Relaxed point defects in GaAl3Sb4 (R3m)

Each is one defect in a periodic cell, named by the atoms that it adds and removes. Nearby atoms may have rearranged, and its site needn't be the most stable one. Unless it was free, the lattice is the bulk crystal's, which may come from another functional.

One interstitial Sb atom (Al21Ga7Sb29, charge -3), loosely relaxed in r2SCAN+rVV10:
57
Lattice="2.1726 -11.289 0 10.8628 -3.763 0 -2.1726 1.2543 14.1945" pbc="T T T"
Ga 2.28 -3.518 0.225
Ga 10.392 -7.067 0.465
Sb 4.268 -7.531 2.547
Sb -0.062 -0.035 2.538
Sb 6.475 -11.297 2.595
Sb 10.773 -11.269 2.581
Sb 8.544 -7.539 2.588
Sb 6.497 -3.771 2.643
Sb 2.189 -3.736 2.83
Al 4.258 -10.048 3.426
Al 10.84 -13.785 3.484
Al 8.608 -9.995 3.515
Al 2.117 -6.308 3.48
Al 6.427 -6.285 3.527
Al 10.717 -6.306 3.463
Al 4.371 -2.471 3.578
Sb 4.265 -10.1 6.103
Sb 10.812 -13.868 6.178
Sb 8.63 -10.097 6.176
Sb 2.131 -6.339 6.153
Sb 6.446 -6.318 6.199
Sb -0.068 -2.555 6.156
Sb 4.328 -2.543 6.238
Al 6.422 -8.853 7.031
Al 10.818 -8.837 7.031
Al 2.095 -1.299 7.048
Al 8.66 -12.578 7.135
Al 2.109 -8.838 7.075
Al 4.276 -5.061 7.119
Al 8.631 -5.087 7.135
Sb 2.084 -8.855 9.733
Sb 6.431 -8.842 9.672
Sb -0.112 -5.056 9.672
Sb 2.101 -1.327 9.702
Sb 8.629 -12.616 9.79
Sb 4.265 -5.086 9.78
Sb 8.603 -5.115 9.813
Al 6.424 -11.331 10.609
Al 10.794 -11.308 10.634
Al -0.068 -0.075 10.636
Al 4.242 -7.615 10.687
Al 2.065 -3.818 10.668
Al 6.441 -3.827 10.74
Al 8.541 -7.597 10.838
Sb -0.775 -4.294 13.075
Sb 7.087 -7.728 13.175
Sb 6.348 -11.407 13.273
Sb -0.176 -7.575 13.299
Sb 4.187 -7.365 13.332
Sb 2.287 -3.62 13.348
Sb 0.051 0.054 13.289
Sb 6.58 -3.927 13.396
Ga 1.908 -6.166 14.046
Ga 8.669 -2.511 14.037
Ga 8.423 -9.962 14.093
Ga 4.297 -9.888 14.11
Ga 4.51 -2.549 14.184

One interstitial Sb atom (Al21Ga7Sb29, charge +2, atomic moments summing to 0.5 μB), relaxed in r2SCAN+rVV10:
57
Lattice="2.1726 -11.289 0 10.8628 -3.763 0 -2.1726 1.2543 14.1945" pbc="T T T"
Ga 13 -14.936 0.021
Ga 10.91 -11.18 0.039
Ga 2.213 -3.759 0.027
Ga 6.522 -3.771 0.023
Ga 4.31 -7.422 0.065
Ga 8.746 -7.415 0.069
Ga 6.538 -11.141 0.246
Sb 6.553 -3.764 2.649
Sb 0.028 0.001 2.647
Sb 10.882 -11.285 2.67
Sb 4.355 -7.505 2.682
Sb 8.716 -7.509 2.684
Sb 2.198 -3.758 2.662
Sb 6.544 -11.281 2.832
Al 10.889 -13.791 3.518
Al 6.531 -6.261 3.533
Al 0.021 -2.494 3.525
Al 4.376 -2.543 3.543
Al 4.324 -9.995 3.551
Al 8.745 -9.995 3.571
Al 2.179 -6.256 3.554
Sb 10.892 -13.812 6.179
Sb 4.355 -10.047 6.207
Sb 8.731 -10.03 6.227
Sb 2.19 -6.267 6.219
Sb 6.529 -6.276 6.193
Sb 0.009 -2.522 6.176
Sb 4.399 -2.526 6.195
Al 6.524 -8.784 7.037
Al 8.7 -5.022 7.041
Al 2.192 -1.286 6.977
Al 8.729 -12.538 7.053
Al 2.188 -8.781 7.056
Al 0.022 -5.001 7.093
Al 4.363 -5.017 7.068
Sb 2.187 -1.393 9.629
Sb 8.839 -12.593 9.722
Sb 2.159 -8.808 9.747
Sb 6.561 -8.809 9.727
Sb 8.609 -5.116 9.703
Sb 4.378 -4.965 9.728
Sb 0.014 -5.033 9.751
Al 6.623 -11.437 10.566
Al -0.084 -0.152 10.571
Al 8.721 -7.568 10.7
Al 0.029 -7.495 10.7
Al 4.373 -7.405 10.684
Al 2.174 -3.82 10.65
Al 6.536 -3.771 10.668
Sb 4.364 -10.084 11.604
Sb 0.023 -7.454 13.341
Sb 8.707 -7.458 13.344
Sb 2.196 -3.725 13.3
Sb 6.552 -3.708 13.316
Sb 6.593 -11.285 13.365
Sb 4.37 -7.356 13.416
Sb -0.026 0.024 13.366

One interstitial Sb atom (Al21Ga7Sb29, charge -2, atomic moments summing to 0.5 μB), loosely relaxed in r2SCAN+rVV10:
57
Lattice="2.1726 -11.289 0 10.8628 -3.763 0 -2.1726 1.2543 14.1945" pbc="T T T"
Ga 6.65 -3.811 0.005
Ga 2.196 -3.545 0.243
Ga 10.314 -7.032 0.432
Sb 6.471 -11.289 2.599
Sb 10.774 -11.268 2.606
Sb 4.283 -7.52 2.56
Sb 8.573 -7.521 2.584
Sb 6.485 -3.762 2.648
Sb -0.065 -0.022 2.58
Sb 2.174 -3.724 2.846
Al 4.265 -10.034 3.44
Al 10.824 -13.783 3.504
Al 8.608 -9.986 3.508
Al 2.125 -6.299 3.483
Al 6.442 -6.273 3.522
Al 10.722 -6.288 3.516
Al 4.361 -2.461 3.583
Sb 4.267 -10.094 6.111
Sb 10.811 -13.865 6.189
Sb 8.631 -10.093 6.168
Sb 2.136 -6.341 6.151
Sb 6.454 -6.314 6.191
Sb -0.062 -2.543 6.187
Sb 4.327 -2.543 6.24
Al 6.427 -8.844 7.014
Al 10.82 -8.835 7.006
Al 8.659 -12.573 7.123
Al 2.109 -8.836 7.074
Al 4.28 -5.062 7.105
Al 8.628 -5.081 7.138
Al 2.107 -1.29 7.056
Sb -0.079 -5.055 9.646
Sb 2.08 -8.86 9.733
Sb 6.414 -8.856 9.654
Sb 2.103 -1.321 9.71
Sb 8.634 -12.61 9.78
Sb 4.276 -5.093 9.768
Sb 8.607 -5.131 9.815
Al 6.433 -11.336 10.603
Al 10.796 -11.301 10.616
Al -0.073 -0.076 10.638
Al 4.236 -7.619 10.672
Al 2.092 -3.814 10.654
Al 6.447 -3.823 10.711
Al 8.554 -7.65 10.752
Sb 7.124 -7.736 13.143
Sb -0.783 -4.385 13.068
Sb 6.352 -11.408 13.27
Sb -0.136 -7.518 13.291
Sb 4.23 -7.41 13.323
Sb 2.253 -3.612 13.337
Sb 0.014 0.046 13.295
Sb 6.562 -3.884 13.37
Ga 10.82 -13.778 14.103
Ga 8.403 -10.021 14.141
Ga 4.283 -9.929 14.123
Ga 1.996 -6.165 14.067

Sb in place of one Al atom (Al47Ga16Sb65, charge +2), relaxed in r2SCAN+rVV10:
128
Lattice="-17.3806 0 0 -8.6903 -15.052 0 -8.6903 5.0173 14.1945" pbc="T T T"
Ga -26.07 -15.045 0.009
Ga -10.856 -11.27 0.004
Ga -6.528 -11.27 0.007
Ga -8.691 -7.51 0.004
Ga -15.19 -3.752 0
Ga -10.855 -3.761 0.006
Ga -6.528 -3.763 0.005
Ga -2.192 -3.753 0.004
Ga -13.025 -0.004 0.001
Ga -4.354 -0.005 0.002
Sb -19.68 -11.368 2.586
Sb -15.089 -11.366 2.582
Sb -10.863 -11.293 2.649
Sb -21.745 -7.518 2.634
Sb -13.024 -7.516 2.633
Sb -8.695 -7.527 2.645
Sb -17.384 -7.346 2.563
Sb -10.866 -3.763 2.647
Sb -6.519 -3.764 2.646
Sb -19.554 -3.748 2.648
Sb -15.21 -3.745 2.644
Sb -13.041 0.005 2.647
Sb -8.689 -0.023 2.639
Sb -4.339 0.003 2.647
Sb -23.905 -11.292 2.652
Sb -17.38 0.005 2.653
Al -8.694 -10.028 3.542
Al -10.853 -6.266 3.539
Al -6.535 -6.267 3.539
Al -17.381 -2.502 3.545
Al -13.026 -2.509 3.545
Al -8.691 -2.53 3.541
Al -4.357 -2.511 3.545
Al -15.209 1.254 3.548
Al -2.17 1.254 3.547
Al -21.778 -9.994 3.568
Sb -17.385 -10.009 3.566
Al -12.989 -9.993 3.565
Al -19.623 -6.243 3.566
Al -15.145 -6.24 3.563
Al -10.847 1.183 3.572
Al -6.53 1.184 3.571
Sb -26.075 -10.042 6.207
Sb -21.743 -10.045 6.222
Sb -13.024 -10.046 6.219
Sb -23.903 -6.274 6.202
Sb -19.551 -6.256 6.22
Sb -15.216 -6.259 6.217
Sb -10.866 -6.274 6.202
Sb -21.72 -2.511 6.209
Sb -17.381 -2.5 6.21
Sb -13.043 -2.512 6.209
Sb -8.692 -2.511 6.204
Sb -10.883 1.239 6.224
Sb -6.5 1.24 6.224
Sb -19.548 1.251 6.211
Sb -15.214 1.25 6.212
Sb -17.384 -10.049 6.416
Al -28.232 -8.775 7.104
Al -23.917 -8.775 7.104
Al -19.626 -8.743 7.131
Al -15.141 -8.745 7.129
Al -21.742 -5.016 7.102
Al -17.382 -4.999 7.113
Al -13.026 -5.017 7.101
Al -8.694 -5.021 7.091
Al -23.897 -1.279 7.104
Al -19.554 -1.256 7.107
Al -15.207 -1.257 7.107
Al -10.866 -1.28 7.105
Al -8.691 2.41 7.128
Al -21.709 2.498 7.114
Al -17.381 2.508 7.108
Al -13.052 2.498 7.116
Sb -28.248 -8.785 9.769
Sb -23.899 -8.784 9.769
Sb -19.553 -8.782 9.794
Sb -15.212 -8.781 9.793
Sb -26.073 -5.017 9.757
Sb -21.72 -5.017 9.767
Sb -17.382 -5.013 9.774
Sb -13.045 -5.018 9.766
Sb -23.893 -1.252 9.768
Sb -19.55 -1.253 9.771
Sb -15.212 -1.253 9.771
Sb -10.869 -1.253 9.769
Sb -21.72 2.507 9.774
Sb -17.38 2.508 9.772
Sb -13.042 2.507 9.776
Sb -8.69 2.515 9.793
Al -26.073 -7.527 10.629
Al -23.898 -3.766 10.629
Al -10.866 -3.768 10.63
Al -30.408 -7.521 10.658
Al -21.738 -7.521 10.657
Al -17.381 -7.515 10.668
Al -19.554 -3.759 10.655
Al -15.208 -3.76 10.656
Al -26.071 -0.016 10.651
Al -21.72 -0.004 10.655
Al -17.381 0 10.66
Al -13.04 -0.005 10.656
Al -23.885 3.757 10.665
Al -19.547 3.761 10.658
Al -15.213 3.761 10.66
Al -10.875 3.756 10.667
Sb -30.434 -7.524 13.33
Sb -26.075 -7.545 13.296
Sb -21.714 -7.524 13.329
Sb -17.383 -7.518 13.33
Sb -19.544 -3.752 13.316
Sb -15.221 -3.752 13.318
Sb -28.271 -3.743 13.298
Sb -23.875 -3.741 13.297
Sb -26.073 0.037 13.325
Sb -21.719 0.016 13.316
Sb -17.383 0.01 13.321
Sb -13.045 0.016 13.317
Sb -23.896 3.777 13.327
Sb -19.554 3.762 13.321
Sb -15.209 3.762 13.323
Sb -10.864 3.775 13.329
Ga -28.234 -6.261 14.107
Ga -23.915 -6.259 14.103
Ga -26.072 -2.514 14.091
Ga -21.699 -2.49 14.181
Ga -13.063 -2.49 14.181
Ga -17.382 5 14.187

Sb in place of one Ga atom (Al48Ga15Sb65, charge +2), relaxed in r2SCAN+rVV10:
128
Lattice="-17.3806 0 0 -8.6903 -15.052 0 -8.6903 5.0173 14.1945" pbc="T T T"
Ga -21.658 -15.003 0.035
Ga -17.382 -15.03 0.018
Ga -13.107 -15.001 0.038
Sb -8.693 -15.022 0.005
Ga -19.538 -11.273 0.016
Ga -15.225 -11.273 0.016
Ga -23.823 -11.235 0.032
Ga -10.94 -11.235 0.035
Ga -21.713 -7.52 0.018
Ga -17.382 -7.543 0.018
Ga -13.052 -7.52 0.019
Ga -8.691 -7.507 0.021
Ga -19.547 -3.841 0.039
Ga -15.217 -3.841 0.041
Ga -10.86 -3.756 0.023
Ga -6.523 -3.756 0.022
Sb -23.905 -11.276 2.664
Sb -19.554 -11.295 2.655
Sb -15.211 -11.293 2.654
Sb -10.859 -11.274 2.667
Sb -21.734 -7.531 2.658
Sb -17.381 -7.532 2.656
Sb -13.029 -7.53 2.658
Sb -8.69 -7.52 2.659
Sb -19.574 -3.78 2.67
Sb -15.19 -3.78 2.672
Sb -10.858 -3.769 2.662
Sb -6.525 -3.77 2.661
Sb -13.023 -0.014 2.667
Sb -8.693 -0.01 2.658
Sb -4.364 -0.012 2.67
Sb -17.383 -0.014 2.847
Al -19.541 -13.797 3.545
Al -15.225 -13.795 3.547
Al -21.715 -10.037 3.542
Al -17.382 -10.042 3.535
Al -13.049 -10.035 3.543
Al -23.898 -6.276 3.549
Al -19.556 -6.298 3.543
Al -15.206 -6.298 3.547
Al -10.862 -6.276 3.546
Al -8.69 -2.514 3.548
Al -23.832 -13.764 3.567
Al -10.932 -13.763 3.567
Al -8.69 -10.018 3.555
Al -17.382 -2.604 3.566
Al -13.02 -2.521 3.556
Al -4.363 -2.521 3.555
Sb -26.07 -10.031 6.218
Sb -21.734 -10.033 6.207
Sb -17.381 -10.035 6.201
Sb -13.028 -10.033 6.208
Sb -23.9 -6.269 6.215
Sb -19.56 -6.269 6.208
Sb -15.2 -6.27 6.213
Sb -10.856 -6.271 6.212
Sb -21.729 -2.509 6.218
Sb -17.38 -2.503 6.23
Sb -13.031 -2.511 6.219
Sb -8.688 -2.512 6.214
Sb -10.865 1.248 6.211
Sb -6.517 1.249 6.214
Sb -19.551 1.255 6.232
Sb -15.209 1.254 6.231
Al -26.069 -12.533 7.112
Al -21.715 -12.538 7.099
Al -17.381 -12.544 7.08
Al -13.045 -12.537 7.099
Al -28.242 -8.777 7.103
Al -23.898 -8.775 7.104
Al -19.554 -8.784 7.077
Al -15.207 -8.785 7.079
Al -26.069 -5.018 7.107
Al -21.73 -5.02 7.103
Al -17.38 -5.033 7.092
Al -13.026 -5.022 7.102
Al -23.902 -1.258 7.105
Al -19.563 -1.26 7.11
Al -15.196 -1.26 7.11
Al -10.856 -1.259 7.104
Sb -28.238 -8.777 9.77
Sb -23.902 -8.776 9.771
Sb -19.57 -8.768 9.75
Sb -15.191 -8.768 9.752
Sb -26.07 -5.015 9.773
Sb -21.729 -5.009 9.77
Sb -17.381 -4.995 9.769
Sb -13.03 -5.01 9.769
Sb -23.898 -1.257 9.772
Sb -10.862 -1.257 9.771
Sb -19.553 -1.248 9.777
Sb -15.208 -1.248 9.777
Sb -21.718 2.507 9.775
Sb -17.381 2.51 9.779
Sb -13.044 2.507 9.775
Sb -8.692 2.491 9.753
Al -19.543 -11.282 10.584
Al -15.22 -11.283 10.582
Al -30.401 -7.517 10.648
Al -21.738 -7.516 10.649
Al -17.381 -7.532 10.572
Al -28.24 -11.28 10.661
Al -23.901 -11.28 10.661
Al -26.07 -7.52 10.661
Al -28.237 -3.764 10.663
Al -23.903 -3.764 10.663
Al -19.563 -3.76 10.658
Al -15.196 -3.76 10.656
Al -26.07 -0.014 10.651
Al -21.732 -0.005 10.659
Al -17.38 0.002 10.668
Al -13.028 -0.005 10.657
Sb -30.398 -7.505 13.31
Sb -26.073 -7.513 13.322
Sb -21.746 -7.505 13.311
Sb -17.381 -7.312 13.252
Sb -28.245 -3.754 13.325
Sb -23.901 -3.754 13.324
Sb -19.556 -3.724 13.321
Sb -15.209 -3.724 13.318
Sb -26.073 -0.021 13.315
Sb -21.715 0.007 13.322
Sb -17.383 0.016 13.331
Sb -13.051 0.007 13.32
Sb -23.753 3.68 13.269
Sb -11.015 3.679 13.271
Sb -19.539 3.765 13.324
Sb -15.226 3.765 13.325

One interstitial Al atom (Al49Ga16Sb64, charge +3), relaxed in r2SCAN+rVV10:
129
Lattice="-17.3806 0 0 -8.6903 -15.052 0 -8.6903 5.0173 14.1945" pbc="T T T"
Ga -21.729 -15.039 0.024
Ga -23.884 -11.293 0.037
Ga -19.569 -11.297 0.037
Ga -4.357 -7.509 0.017
Ga -19.569 -3.763 0.022
Ga -6.505 -3.766 0.023
Ga -15.201 -3.737 0.037
Ga -10.871 -3.726 0.04
Ga -17.355 -0.004 0.039
Ga -8.713 -0.001 0.04
Ga -15.288 -11.317 0.075
Ga -10.778 -11.323 0.071
Ga -17.579 -7.405 0.082
Ga -13.045 -7.434 0.066
Ga -8.519 -7.402 0.083
Ga -4.349 -0.204 0.083
Sb -23.895 -11.294 2.67
Sb -19.562 -11.296 2.669
Sb -15.207 -11.287 2.703
Sb -10.863 -11.287 2.7
Sb -21.735 -7.534 2.657
Sb -17.377 -7.533 2.695
Sb -13.039 -7.532 2.695
Sb -8.706 -7.527 2.697
Sb -19.545 -3.757 2.66
Sb -15.205 -3.756 2.668
Sb -10.872 -3.753 2.671
Sb -6.531 -3.754 2.661
Sb -17.369 0 2.67
Sb -13.038 0.002 2.662
Sb -8.703 0.001 2.671
Sb -4.345 0.015 2.697
Al -21.728 -10.037 3.546
Al -19.573 -6.265 3.529
Al -6.509 -6.262 3.532
Al -17.376 -2.508 3.544
Al -8.698 -2.507 3.545
Al -4.346 -2.527 3.53
Al -26.051 -10.044 3.558
Al -17.404 -10.049 3.557
Al -13.034 -10.037 3.569
Al -15.21 -6.252 3.554
Al -10.871 -6.248 3.558
Al -13.039 -2.498 3.555
Al -19.528 1.244 3.556
Al -6.541 1.242 3.557
Al -15.2 1.252 3.555
Al -10.874 1.25 3.554
Sb -26.073 -10.029 6.224
Sb -21.726 -10.041 6.211
Sb -17.378 -10.033 6.222
Sb -13.035 -10.03 6.229
Sb -23.927 -6.281 6.212
Sb -19.532 -6.281 6.211
Sb -15.204 -6.272 6.219
Sb -10.871 -6.269 6.223
Sb -21.726 -2.463 6.212
Sb -17.372 -2.5 6.208
Sb -13.039 -2.503 6.22
Sb -8.701 -2.5 6.21
Sb -19.551 1.267 6.22
Sb -15.208 1.26 6.22
Sb -10.866 1.259 6.219
Sb -6.519 1.267 6.221
Al -21.73 -5.005 6.919
Al -28.241 -8.776 7.11
Al -23.889 -8.794 7.097
Al -19.561 -8.795 7.093
Al -15.209 -8.778 7.107
Al -17.368 -5.002 7.09
Al -13.038 -5.007 7.11
Al -8.706 -5 7.094
Al -19.529 -1.245 7.092
Al -15.204 -1.246 7.104
Al -10.871 -1.248 7.102
Al -6.542 -1.245 7.091
Al -21.724 2.509 7.106
Al -17.373 2.513 7.107
Al -13.036 2.505 7.105
Al -8.698 2.509 7.107
Sb -21.723 -5.018 9.724
Sb -28.249 -8.777 9.776
Sb -23.917 -8.786 9.768
Sb -19.529 -8.789 9.764
Sb -15.202 -8.78 9.774
Sb -26.093 -5.03 9.765
Sb -17.359 -5.03 9.76
Sb -13.039 -5.017 9.776
Sb -23.897 -1.226 9.762
Sb -19.556 -1.224 9.763
Sb -15.206 -1.245 9.77
Sb -10.872 -1.249 9.768
Sb -21.724 2.521 9.772
Sb -17.383 2.52 9.773
Sb -13.033 2.504 9.771
Sb -8.686 2.514 9.772
Al -21.721 -7.597 10.631
Al -23.966 -3.725 10.626
Al -19.485 -3.726 10.623
Al -17.366 0.009 10.65
Al -8.709 0.003 10.649
Al -30.417 -7.522 10.668
Al -26.081 -7.533 10.657
Al -17.366 -7.533 10.656
Al -15.201 -3.747 10.653
Al -10.876 -3.75 10.652
Al -21.726 0.017 10.651
Al -13.037 0.001 10.665
Al -10.866 3.749 10.651
Al -23.899 3.764 10.665
Al -19.551 3.767 10.666
Al -15.199 3.75 10.651
Al -21.74 -4.996 12.463
Sb -30.418 -7.52 13.329
Sb -26.102 -7.537 13.317
Sb -17.344 -7.541 13.316
Sb -28.281 -3.782 13.316
Sb -15.197 -3.778 13.317
Sb -19.502 -3.732 13.349
Sb -21.724 0.049 13.309
Sb -13.038 0.008 13.325
Sb -26.062 0.053 13.312
Sb -17.398 0.058 13.313
Sb -23.889 3.775 13.326
Sb -19.565 3.784 13.327
Sb -15.249 3.762 13.316
Sb -10.827 3.766 13.316
Sb -21.72 -7.572 13.357
Sb -23.969 -3.721 13.355

Ga in place of one Sb atom (Al48Ga17Sb63, charge -2), relaxed in r2SCAN+rVV10:
128
Lattice="-17.3806 0 0 -8.6903 -15.052 0 -8.6903 5.0173 14.1945" pbc="T T T"
Ga -19.552 -11.284 0.001
Ga -15.212 -11.282 0
Sb -23.904 -11.284 2.649
Sb -10.858 -11.283 2.648
Sb -21.736 -7.519 2.643
Sb -13.027 -7.517 2.643
Sb -8.692 -7.524 2.605
Sb -10.865 -3.757 2.608
Sb -6.514 -3.758 2.609
Sb -8.688 -0.007 2.648
Sb -4.342 -0.003 2.65
Sb -19.556 -11.289 2.655
Sb -15.204 -11.288 2.653
Sb -17.383 -7.524 2.651
Sb -19.557 -3.76 2.65
Sb -15.204 -3.76 2.651
Sb -17.379 0.002 2.652
Sb -13.036 -0.003 2.651
Al -23.893 -13.794 3.541
Al -10.864 -13.793 3.539
Al -21.731 -10.027 3.533
Al -17.379 -10.036 3.536
Al -13.029 -10.025 3.533
Al -8.69 -10.001 3.531
Al -19.563 -6.273 3.534
Al -15.201 -6.273 3.533
Al -10.838 -6.255 3.522
Al -6.543 -6.256 3.521
Al -17.38 -2.513 3.54
Al -13.01 -2.522 3.532
Al -8.689 -2.536 3.522
Al -4.368 -2.522 3.532
Al -10.857 1.246 3.534
Al -6.518 1.248 3.534
Sb -26.07 -10.038 6.201
Sb -21.729 -10.035 6.208
Sb -17.379 -10.032 6.21
Sb -13.03 -10.033 6.208
Sb -23.901 -6.272 6.199
Sb -19.554 -6.266 6.209
Sb -15.207 -6.265 6.208
Sb -10.863 -6.27 6.199
Sb -21.723 -2.506 6.201
Sb -17.378 -2.499 6.211
Sb -13.035 -2.504 6.202
Sb -8.687 -2.504 6.199
Sb -19.544 1.254 6.212
Sb -15.213 1.253 6.213
Sb -10.864 1.254 6.208
Sb -6.51 1.257 6.209
Al -28.234 -8.777 7.105
Al -23.904 -8.778 7.104
Al -19.556 -8.779 7.105
Al -15.202 -8.777 7.103
Al -21.733 -5.015 7.104
Al -17.38 -5.01 7.111
Al -13.028 -5.013 7.105
Al -8.69 -5.015 7.101
Al -23.896 -1.259 7.104
Al -19.559 -1.258 7.12
Al -15.198 -1.258 7.124
Al -10.86 -1.26 7.104
Al -21.716 2.508 7.112
Al -17.378 2.517 7.129
Al -13.039 2.506 7.111
Al -8.688 2.505 7.103
Sb -28.24 -8.791 9.774
Sb -23.899 -8.794 9.773
Sb -19.552 -8.781 9.775
Sb -15.207 -8.779 9.774
Sb -26.07 -5.02 9.772
Sb -21.721 -5.017 9.773
Sb -17.381 -5.005 9.779
Sb -13.041 -5.016 9.773
Sb -23.893 -1.252 9.772
Sb -10.868 -1.251 9.773
Sb -19.531 -1.239 9.772
Sb -15.231 -1.24 9.776
Sb -21.716 2.505 9.78
Sb -17.38 2.47 9.782
Sb -13.043 2.503 9.778
Sb -8.689 2.51 9.773
Al -30.407 -7.527 10.664
Al -26.069 -7.531 10.666
Al -21.733 -7.528 10.664
Al -17.38 -7.517 10.666
Al -28.244 -3.765 10.663
Al -23.897 -3.765 10.663
Al -19.56 -3.743 10.683
Al -15.202 -3.743 10.686
Al -26.07 -0.007 10.663
Al -21.71 -0.015 10.683
Al -13.05 -0.015 10.684
Al -15.228 3.749 10.689
Al -23.889 3.759 10.667
Al -19.529 3.751 10.689
Al -10.869 3.756 10.666
Al -17.382 -0.011 10.833
Sb -30.418 -7.518 13.329
Sb -26.073 -7.531 13.332
Sb -21.727 -7.518 13.329
Sb -17.382 -7.506 13.331
Sb -28.251 -3.753 13.328
Sb -23.895 -3.752 13.328
Sb -19.513 -3.724 13.344
Sb -15.254 -3.724 13.347
Sb -26.071 0.01 13.327
Sb -21.689 0.034 13.343
Ga -17.379 0.016 13.276
Sb -13.072 0.033 13.344
Sb -23.895 3.768 13.332
Sb -10.869 3.769 13.331
Sb -19.557 3.72 13.352
Sb -15.207 3.716 13.352
Ga -17.386 -2.256 14.12
Ga -19.353 1.139 14.122
Ga -15.408 1.136 14.124
Ga -30.39 -10.034 14.188
Ga -21.753 -10.035 14.187
Ga -17.381 -10.025 14.193
Ga -19.562 -6.234 14.185
Ga -15.202 -6.233 14.187
Ga -26.073 -2.505 14.192
Ga -21.707 -2.489 14.175
Ga -13.057 -2.491 14.175
Ga -23.878 1.241 14.189
Ga -10.882 1.241 14.189
Ga -17.38 4.993 14.18
